Relaxed structures: Pbcn Mo2C(010) on Pm-3m CsCl(110)

5 cells of Mo2C(010) on 5 of CsCl(110), with [10-1] along [1-11]; the film is strained by +1.3% and −4.9% in the plane and +2.0% along its normal. The learned potential PET-MAD placed the film on the substrate, for up to three pairs of terminations. DFT then relaxed up to 6 Å on each side of the interface, with the rest of the substrate held and the rest of the film rigid, and the same atoms of each slab alone.

The interface (40 C, 35 Cl, 35 Cs and 80 Mo atoms), relaxed in r2SCAN+rVV10:
190
Lattice="4.0925 5.7877 0 -12.2774 11.5753 0 0 0 44.8" pbc="T T F"
Cl -2.046 2.89 6.931
Cs -4.089 5.787 6.91
Cs 0.004 5.787 6.91
Cl -6.138 8.677 6.931
Cl -2.046 8.677 6.931
Cs -12.274 11.575 6.91
Cs -8.181 11.575 6.91
Cs -4.089 11.575 6.91
Cl -10.231 14.465 6.931
Cl -6.138 14.465 6.931
Cs 0.008 2.9 9.799
Cl -2.049 5.788 9.777
Cl 2.044 5.789 9.777
Cs -8.177 8.688 9.799
Cs -4.085 8.688 9.799
Cs 0.008 8.688 9.799
Cl -10.234 11.576 9.777
Cl -6.141 11.576 9.777
Cl -2.049 11.576 9.777
Cs -8.177 14.475 9.799
Cs 0 0 12.71
Cl -2.046 2.894 12.71
Cl 2.046 2.894 12.71
Cs -4.093 5.788 12.71
Cs 0 5.788 12.71
Cl -6.139 8.681 12.71
Cl -2.046 8.681 12.71
Cs -8.185 11.575 12.71
Cs -4.093 11.575 12.71
Cl -6.139 14.469 12.71
Cs 0 2.894 15.603
Cl -6.139 5.788 15.603
Cl -2.046 5.788 15.603
Cl 2.046 5.788 15.603
Cs -8.185 8.681 15.603
Cs -4.092 8.681 15.603
Cs 0 8.681 15.603
Cl -10.231 11.575 15.603
Cl -6.139 11.575 15.603
Cs -8.185 14.469 15.603
Cs 0 0 18.497
Cl -2.046 2.894 18.497
Cl 2.046 2.894 18.497
Cs -4.093 5.788 18.497
Cs 0 5.788 18.497
Cl -6.139 8.681 18.497
Cl -2.046 8.681 18.497
Cs -8.185 11.575 18.497
Cs -4.093 11.575 18.497
Cl -6.139 14.469 18.497
Cl -2.103 5.724 21.304
Cl -6.085 11.605 21.304
Cl -2.045 11.558 21.318
Cl 2.036 5.718 21.395
Cs -0.059 8.624 21.423
Cs -8.123 8.71 21.441
Cs -4.091 8.66 21.421
Cl -10.221 11.606 21.405
Cs -8.135 14.478 21.423
Cs -0.048 2.835 21.451
Cs -0.187 5.699 24.144
Cs -4.231 5.709 24.183
Cs -7.997 11.627 24.167
Cs -3.971 11.564 24.165
Cs -8.207 17.28 24.343
Cl -2.298 2.904 24.416
Cl -5.895 14.377 24.417
Cl -2.34 8.473 24.5
Cl -5.864 8.786 24.483
Cl -10.271 14.386 24.874
C -0.413 2.167 26.894
C -1.128 6.767 26.947
C -7.132 10.388 26.946
C -2.087 11.476 26.945
C -7.84 14.989 26.89
Mo -2.193 3.019 27.066
Mo 2.608 4.113 27.108
Mo -2.868 7.763 27.095
Mo -5.386 9.4 27.088
Mo -10.862 13.041 27.11
Mo -6.054 14.152 27.064
Mo -4.421 4.771 27.332
Mo -3.847 12.386 27.34
Mo 0.611 5.91 27.372
Mo -8.87 11.242 27.366
Mo -1.876 5.418 28.404
C -3.677 6.366 28.408
Mo 3.103 6.617 28.42
Mo -5.532 7.17 28.397
Mo -2.723 9.991 28.402
C -4.582 10.784 28.413
Mo -6.383 11.733 28.407
Mo -7.269 16.329 28.42
Mo 0.101 3.58 28.486
C 1.254 7.501 28.496
Mo -0.642 8.237 28.476
Mo -7.61 8.923 28.479
C -9.509 9.658 28.5
Mo -8.353 13.576 28.481
C -10.265 14.365 28.514
Mo 2.656 4.122 30.05
Mo -4.362 4.959 30.018
C -6.568 7.987 30.037
C -1.687 9.166 30.036
Mo -3.894 12.196 30.018
Mo -10.913 13.034 30.05
Mo -2.238 2.953 30.074
C -0.878 4.551 30.056
Mo 0.538 6.108 30.052
Mo -3.065 7.568 30.06
Mo -5.195 9.586 30.062
Mo -8.794 11.048 30.051
C -7.38 12.607 30.055
Mo -6.018 14.203 30.073
C -8.222 17.26 30.054
C -3.316 3.952 31.522
C 1.605 5.103 31.527
C -4.128 8.576 31.523
C -9.86 12.05 31.527
C -4.941 13.201 31.522
Mo 0.18 3.569 31.6
Mo -1.912 5.504 31.604
Mo 3.01 6.651 31.591
Mo -5.539 7.025 31.597
Mo -0.64 8.202 31.602
Mo -7.616 8.953 31.603
Mo -2.717 10.129 31.596
Mo -6.346 11.652 31.604
Mo -8.437 13.586 31.599
Mo -7.176 16.293 31.591
C -0.446 2.211 33.106
Mo -2.321 2.994 33.13
Mo 2.591 4.152 33.13
Mo -4.301 4.903 33.123
Mo 0.61 6.061 33.123
C -1.265 6.841 33.106
Mo -3.139 7.624 33.13
Mo -5.119 9.533 33.123
C -6.994 10.314 33.106
Mo -8.868 11.097 33.13
C -2.083 11.471 33.106
Mo -3.958 12.254 33.13
Mo -10.849 13.006 33.123
Mo -5.938 14.163 33.123
C -7.813 14.944 33.106
Mo 0.127 3.573 34.614
Mo -1.835 5.48 34.612
C -3.72 6.258 34.63
Mo 3.076 6.637 34.612
Mo -5.603 7.045 34.614
C 1.191 7.415 34.63
Mo -0.692 8.203 34.614
Mo -7.565 8.952 34.612
C -9.449 9.73 34.63
Mo -2.654 10.11 34.612
C -4.538 10.888 34.63
Mo -6.421 11.676 34.614
Mo -8.383 13.582 34.612
C -10.268 14.36 34.63
Mo -7.24 16.306 34.614
Mo -2.25 2.91 36.209
Mo 2.661 4.068 36.209
C -0.853 4.527 36.25
Mo -4.365 4.985 36.214
Mo 0.546 6.142 36.214
Mo -3.068 7.541 36.209
C -6.582 7.999 36.25
C -1.671 9.157 36.25
Mo -5.184 9.615 36.214
Mo -8.798 11.013 36.209
Mo -3.887 12.171 36.209
C -7.401 12.629 36.25
Mo -10.913 13.087 36.214
Mo -6.002 14.245 36.214
C -8.219 17.259 36.25
Mo 0.387 3.552 37.499
Mo -2.089 5.502 37.5
Mo 2.822 6.66 37.5
Mo -5.343 7.024 37.499
Mo -0.432 8.182 37.499
Mo -7.818 8.975 37.5
Mo -2.907 10.132 37.5
Mo -11.072 10.497 37.499
Mo -6.161 11.655 37.499
Mo -8.636 13.605 37.5
C -3.307 3.947 37.86
C 1.604 5.104 37.86
C -4.126 8.577 37.86
C -9.855 12.049 37.86
C -4.944 13.207 37.86

The strained slab of Pbcn Mo2C(010) alone (40 C and 80 Mo atoms), relaxed in r2SCAN+rVV10:
120
Lattice="4.0925 5.7877 0 -12.2774 11.5753 0 0 0 24" pbc="T T F"
C -0.447 2.19 6.544
C -1.265 6.82 6.544
C -6.995 10.292 6.544
C -2.084 11.45 6.544
C -7.813 14.922 6.544
Mo -2.189 3.093 6.87
Mo 2.722 4.25 6.87
Mo -4.434 4.758 6.87
Mo 0.477 5.916 6.87
Mo -3.008 7.723 6.87
Mo -5.252 9.388 6.87
Mo -8.737 11.195 6.87
Mo -3.826 12.353 6.87
Mo -10.982 12.861 6.87
Mo -6.071 14.018 6.87
Mo 0.16 3.611 8.083
Mo -1.872 5.397 8.083
C -3.721 6.24 8.093
Mo 3.039 6.555 8.084
Mo -5.57 7.084 8.083
C 1.19 7.398 8.093
Mo -0.659 8.242 8.083
Mo -7.601 8.87 8.083
C -9.45 9.713 8.093
Mo -2.69 10.027 8.083
C -4.539 10.87 8.093
Mo -6.388 11.714 8.083
Mo -8.42 13.5 8.083
C -10.269 14.343 8.093
Mo -7.207 16.344 8.083
Mo -2.254 2.919 9.692
Mo 2.657 4.077 9.692
C -0.856 4.504 9.687
Mo -4.369 4.932 9.693
Mo 0.542 6.09 9.692
Mo -3.072 7.549 9.692
C -6.585 7.977 9.687
C -1.674 9.135 9.687
Mo -5.188 9.562 9.693
Mo -8.802 11.022 9.692
Mo -3.891 12.18 9.692
C -7.404 12.607 9.687
Mo -10.917 13.035 9.693
Mo -6.006 14.192 9.693
C -8.222 17.237 9.687
Mo 0.183 3.534 11.24
C -3.311 3.925 11.164
C 1.6 5.082 11.164
Mo -1.895 5.476 11.239
Mo 3.016 6.634 11.239
Mo -5.546 7.006 11.24
Mo -0.635 8.164 11.24
C -4.129 8.555 11.164
Mo -7.625 8.949 11.239
Mo -2.714 10.106 11.239
Mo -6.365 11.636 11.24
C -9.859 12.027 11.164
C -4.948 13.185 11.164
Mo -8.443 13.579 11.239
Mo -7.183 16.266 11.24
C -0.448 2.189 12.745
C -1.266 6.82 12.745
C -6.996 10.292 12.745
C -2.085 11.45 12.745
C -7.814 14.922 12.745
Mo -2.322 2.973 12.769
Mo 2.589 4.13 12.769
Mo -4.302 4.881 12.762
Mo 0.609 6.039 12.762
Mo -3.141 7.603 12.769
Mo -5.121 9.512 12.762
Mo -8.87 11.075 12.769
Mo -3.959 12.233 12.769
Mo -10.851 12.984 12.762
Mo -5.94 14.142 12.762
Mo 0.125 3.551 14.253
Mo -1.837 5.458 14.251
C -3.721 6.236 14.269
Mo 3.074 6.616 14.251
Mo -5.604 7.024 14.253
C 1.19 7.394 14.269
Mo -0.693 8.181 14.253
Mo -7.566 8.931 14.251
C -9.451 9.709 14.269
Mo -2.655 10.088 14.251
C -4.54 10.866 14.269
Mo -6.423 11.654 14.253
Mo -8.385 13.561 14.251
C -10.269 14.339 14.269
Mo -7.241 16.284 14.253
Mo -2.252 2.889 15.848
Mo 2.659 4.046 15.848
Mo -3.07 7.519 15.848
Mo -8.8 10.992 15.848
Mo -3.889 12.149 15.848
C -0.855 4.505 15.889
Mo -4.367 4.963 15.853
Mo 0.544 6.121 15.853
C -6.584 7.978 15.889
C -1.673 9.135 15.889
Mo -5.186 9.593 15.853
C -7.403 12.608 15.889
Mo -10.915 13.066 15.853
Mo -6.004 14.223 15.853
C -8.221 17.238 15.889
Mo 0.385 3.53 17.138
Mo -2.09 5.48 17.139
Mo 2.821 6.638 17.139
Mo -5.345 7.003 17.138
Mo -0.434 8.161 17.138
Mo -7.82 8.953 17.139
Mo -2.909 10.111 17.139
Mo -11.074 10.476 17.138
Mo -6.163 11.633 17.138
Mo -8.638 13.583 17.139
C -3.309 3.925 17.499
C 1.602 5.083 17.499
C -4.128 8.555 17.499
C -9.857 12.028 17.499
C -4.946 13.185 17.499

The interface (40 C, 35 Cl, 35 Cs and 80 Mo atoms), relaxed in r2SCAN+rVV10:
190
Lattice="4.0925 5.7877 0 -12.2774 11.5753 0 0 0 44.8" pbc="T T F"
Cl -2.046 2.89 6.818
Cs -4.089 5.787 6.798
Cs 0.004 5.787 6.798
Cl -6.138 8.677 6.818
Cl -2.046 8.677 6.818
Cs -12.274 11.575 6.798
Cs -8.181 11.575 6.798
Cs -4.089 11.575 6.798
Cl -10.231 14.465 6.818
Cl -6.138 14.465 6.818
Cs 0.008 2.9 9.685
Cl -2.049 5.788 9.664
Cl 2.044 5.789 9.664
Cs -8.177 8.688 9.685
Cs -4.085 8.688 9.685
Cs 0.008 8.688 9.685
Cl -10.234 11.576 9.664
Cl -6.141 11.576 9.664
Cl -2.049 11.576 9.664
Cs -8.177 14.475 9.685
Cs 0 0 12.597
Cl -2.046 2.894 12.597
Cl 2.046 2.894 12.597
Cs -4.093 5.788 12.597
Cs 0 5.788 12.597
Cl -6.139 8.681 12.597
Cl -2.046 8.681 12.597
Cs -8.185 11.575 12.597
Cs -4.093 11.575 12.597
Cl -6.139 14.469 12.597
Cs 0 2.894 15.49
Cl -6.139 5.788 15.49
Cl -2.046 5.788 15.49
Cl 2.046 5.788 15.49
Cs -8.185 8.681 15.49
Cs -4.092 8.681 15.49
Cs 0 8.681 15.49
Cl -10.231 11.575 15.49
Cl -6.139 11.575 15.49
Cs -8.185 14.469 15.49
Cs 0 0 18.384
Cl -2.046 2.894 18.384
Cl 2.046 2.894 18.384
Cs -4.093 5.788 18.384
Cs 0 5.788 18.384
Cl -6.139 8.681 18.384
Cl -2.046 8.681 18.384
Cs -8.185 11.575 18.384
Cs -4.093 11.575 18.384
Cl -6.139 14.469 18.384
Cl -2.074 11.525 21.121
Cs -4.13 8.725 21.203
Cs -8.236 8.827 21.22
Cl -6.203 11.779 21.221
Cs -0.027 2.876 21.306
Cl -2.125 5.742 21.265
Cs -8.278 14.501 21.339
Cl 2.001 5.845 21.364
Cs -0.113 8.685 21.391
Cl -10.298 11.613 21.375
Cl -6.187 8.805 23.701
Cs -4.4 6.035 24.041
Cs -4.058 11.707 23.969
Cs -0.279 5.728 24.176
Cl 1.585 2.987 24.471
Cs -7.808 11.731 24.519
Cs -8.116 17.171 24.458
Cl -2.562 8.812 24.678
Cl -5.451 14.74 24.985
Cl -2.879 3.276 25.219
C -1.148 6.282 27.05
C -0.371 1.669 27.079
Mo 1.175 2.902 27.081
Mo -3.282 9.518 27.14
C -6.801 9.721 27.063
C -1.87 10.902 27.065
C -7.79 14.399 27.083
Mo 0.328 7.634 27.235
Mo -8.234 8.326 27.241
Mo -2.538 4.841 27.257
Mo -10.358 9.91 27.28
Mo 2.298 6.064 27.411
Mo -4.503 6.418 27.402
Mo -5.312 11.008 27.37
Mo -9.173 12.976 27.4
C 1.71 4.39 28.53
C -3.154 3.343 28.617
C -3.913 8.068 28.575
C -9.74 11.373 28.625
C -4.767 12.629 28.59
Mo -0.124 5.262 28.739
Mo -6.659 13.398 28.733
Mo -1.27 2.578 28.806
Mo -2.073 7.207 28.81
Mo -5.824 8.766 28.773
Mo -0.929 9.93 28.806
Mo -7.841 10.634 28.77
Mo -2.904 11.832 28.802
Mo -11.59 12.225 28.767
Mo -8.659 15.298 28.822
Mo 1.171 3.132 30.176
Mo -2.57 4.739 30.183
Mo 2.314 5.887 30.165
Mo -4.538 6.615 30.17
Mo 0.361 7.767 30.171
Mo -8.295 8.211 30.158
Mo -3.385 9.366 30.189
Mo -10.306 10.067 30.201
Mo -5.368 11.241 30.186
C -7.247 12.038 30.243
Mo -9.132 12.814 30.184
C -0.696 3.947 30.28
C -6.42 7.413 30.279
C -1.51 8.573 30.292
C -8.082 16.691 30.289
Mo -5.788 8.76 31.749
Mo -7.88 10.685 31.746
Mo -6.609 13.379 31.743
Mo -8.705 15.311 31.748
Mo -1.351 2.587 31.761
Mo -0.05 5.276 31.758
C -3.564 5.68 31.788
C 1.349 6.823 31.785
Mo -2.161 7.22 31.76
C -9.284 9.131 31.785
Mo -0.861 9.914 31.765
C -4.377 10.301 31.79
Mo -2.978 11.855 31.76
Mo -11.511 12.221 31.767
C -10.113 13.771 31.788
C -0.289 1.617 33.285
Mo 1.109 3.181 33.304
Mo -2.504 4.683 33.306
Mo 2.407 5.84 33.306
C -1.107 6.247 33.285
Mo -4.621 6.654 33.304
Mo 0.29 7.811 33.304
Mo -8.233 8.155 33.306
Mo -3.322 9.313 33.306
C -6.837 9.719 33.285
Mo -10.35 10.126 33.304
C -1.926 10.877 33.285
Mo -5.439 11.284 33.304
Mo -9.052 12.785 33.306
C -7.655 14.349 33.285
C -3.156 3.355 34.82
C 1.755 4.513 34.82
C -3.974 7.985 34.82
C -9.704 11.458 34.82
C -4.793 12.615 34.82
Mo -1.29 2.576 34.867
Mo -0.111 5.289 34.871
Mo -2.109 7.206 34.867
Mo -5.841 8.761 34.871
Mo -0.93 9.919 34.871
Mo -7.838 10.679 34.867
Mo -2.927 11.837 34.867
Mo -11.57 12.234 34.871
Mo -6.659 13.391 34.871
Mo -8.657 15.309 34.867
Mo 1.166 3.143 36.321
Mo -2.565 4.721 36.327
Mo 2.346 5.878 36.327
Mo -4.563 6.615 36.321
Mo 0.348 7.773 36.321
Mo -8.295 8.193 36.327
Mo -3.384 9.351 36.327
Mo -10.293 10.088 36.321
Mo -5.382 11.245 36.321
Mo -9.113 12.824 36.327
C -0.701 3.926 36.433
C -6.431 7.399 36.433
C -1.52 8.556 36.433
C -7.249 12.029 36.433
C -8.068 16.659 36.433
Mo -1.315 2.383 37.731
Mo -0.081 5.469 37.729
Mo -2.134 7.013 37.731
Mo -5.81 8.942 37.729
Mo -0.899 10.099 37.729
Mo -7.863 10.486 37.731
Mo -2.952 11.644 37.731
Mo -11.54 12.414 37.729
Mo -6.629 13.572 37.729
Mo -8.682 15.116 37.731
C -3.571 5.671 38
C 1.34 6.829 38
C -9.301 9.144 38
C -4.39 10.301 38
C -10.119 13.774 38

The strained slab of Pbcn Mo2C(010) alone (40 C and 80 Mo atoms), relaxed in r2SCAN+rVV10:
120
Lattice="4.0925 5.7877 0 -12.2774 11.5753 0 0 0 24" pbc="T T F"
C -0.335 1.669 6.514
C -1.154 6.299 6.514
C -6.883 9.771 6.514
C -1.972 10.929 6.514
C -7.702 14.401 6.514
Mo 1.117 2.987 6.737
Mo -2.601 4.974 6.738
Mo 2.31 6.132 6.738
Mo -4.612 6.459 6.737
Mo 0.299 7.617 6.737
Mo -8.33 8.447 6.738
Mo -3.419 9.604 6.738
Mo -10.342 9.932 6.737
Mo -5.431 11.089 6.737
Mo -9.149 13.077 6.738
C -3.198 3.402 8.03
C 1.713 4.559 8.03
C -4.016 8.032 8.03
C -9.746 11.504 8.03
C -4.835 12.662 8.03
Mo -1.335 2.6 8.266
Mo -0.148 5.363 8.264
Mo -2.154 7.23 8.266
Mo -5.878 8.836 8.264
Mo -0.967 9.993 8.264
Mo -7.883 10.703 8.266
Mo -2.973 11.86 8.266
Mo -11.607 12.308 8.264
Mo -6.696 13.466 8.264
Mo -8.702 15.333 8.266
Mo 1.131 3.179 9.632
Mo -2.616 4.784 9.633
Mo 2.295 5.942 9.633
Mo -4.598 6.652 9.632
Mo 0.313 7.81 9.632
Mo -8.345 8.257 9.633
Mo -3.434 9.414 9.633
Mo -10.328 10.125 9.632
Mo -5.417 11.282 9.632
Mo -9.164 12.887 9.633
C -0.742 3.983 9.728
C -6.472 7.455 9.728
C -1.561 8.613 9.728
C -7.29 12.085 9.728
C -8.109 16.715 9.728
Mo -1.386 2.637 11.214
Mo -0.099 5.327 11.214
C -3.607 5.718 11.24
C 1.304 6.875 11.24
Mo -2.205 7.267 11.214
Mo -5.829 8.799 11.214
C -9.336 9.19 11.24
Mo -0.918 9.957 11.214
C -4.425 10.348 11.24
Mo -7.934 10.74 11.214
Mo -3.023 11.897 11.214
Mo -11.558 12.272 11.214
Mo -6.647 13.429 11.214
C -10.155 13.82 11.24
Mo -8.753 15.37 11.214
C -0.333 1.667 12.745
C -1.152 6.297 12.745
C -6.881 9.77 12.745
C -1.97 10.927 12.745
C -7.7 14.4 12.745
Mo 1.064 3.232 12.764
Mo -2.548 4.733 12.766
Mo 2.363 5.891 12.766
Mo -4.665 6.704 12.764
Mo 0.246 7.862 12.764
Mo -8.278 8.206 12.766
Mo -3.367 9.363 12.766
Mo -10.395 10.177 12.764
Mo -5.484 11.334 12.764
Mo -9.096 12.836 12.766
Mo -1.335 2.627 14.326
C -3.2 3.405 14.279
C 1.711 4.563 14.279
Mo -0.156 5.339 14.331
Mo -2.153 7.257 14.326
C -4.019 8.036 14.279
Mo -5.885 8.812 14.331
Mo -0.974 9.969 14.331
Mo -7.883 10.729 14.326
C -9.748 11.508 14.279
Mo -2.972 11.887 14.326
Mo -11.615 12.284 14.331
C -4.837 12.666 14.279
Mo -6.704 13.442 14.331
Mo -8.701 15.36 14.326
Mo 1.122 3.193 15.78
Mo -2.61 4.771 15.787
Mo 2.301 5.929 15.787
Mo -4.607 6.666 15.78
Mo 0.303 7.823 15.78
Mo -8.339 8.244 15.787
Mo -3.428 9.401 15.787
Mo -10.337 10.138 15.78
Mo -5.426 11.296 15.78
Mo -9.158 12.874 15.787
C -0.746 3.976 15.892
C -6.475 7.449 15.892
C -1.564 8.607 15.892
C -7.294 12.079 15.892
C -8.112 16.709 15.892
Mo -1.36 2.434 17.191
Mo -0.125 5.519 17.189
Mo -2.178 7.064 17.191
Mo -5.855 8.992 17.189
Mo -0.944 10.15 17.189
Mo -7.908 10.536 17.191
Mo -2.997 11.694 17.191
Mo -11.584 12.465 17.189
Mo -6.673 13.622 17.189
Mo -8.726 15.167 17.191
C -3.616 5.721 17.46
C 1.295 6.879 17.46
C -9.345 9.194 17.46
C -4.434 10.351 17.46
C -10.164 13.824 17.46
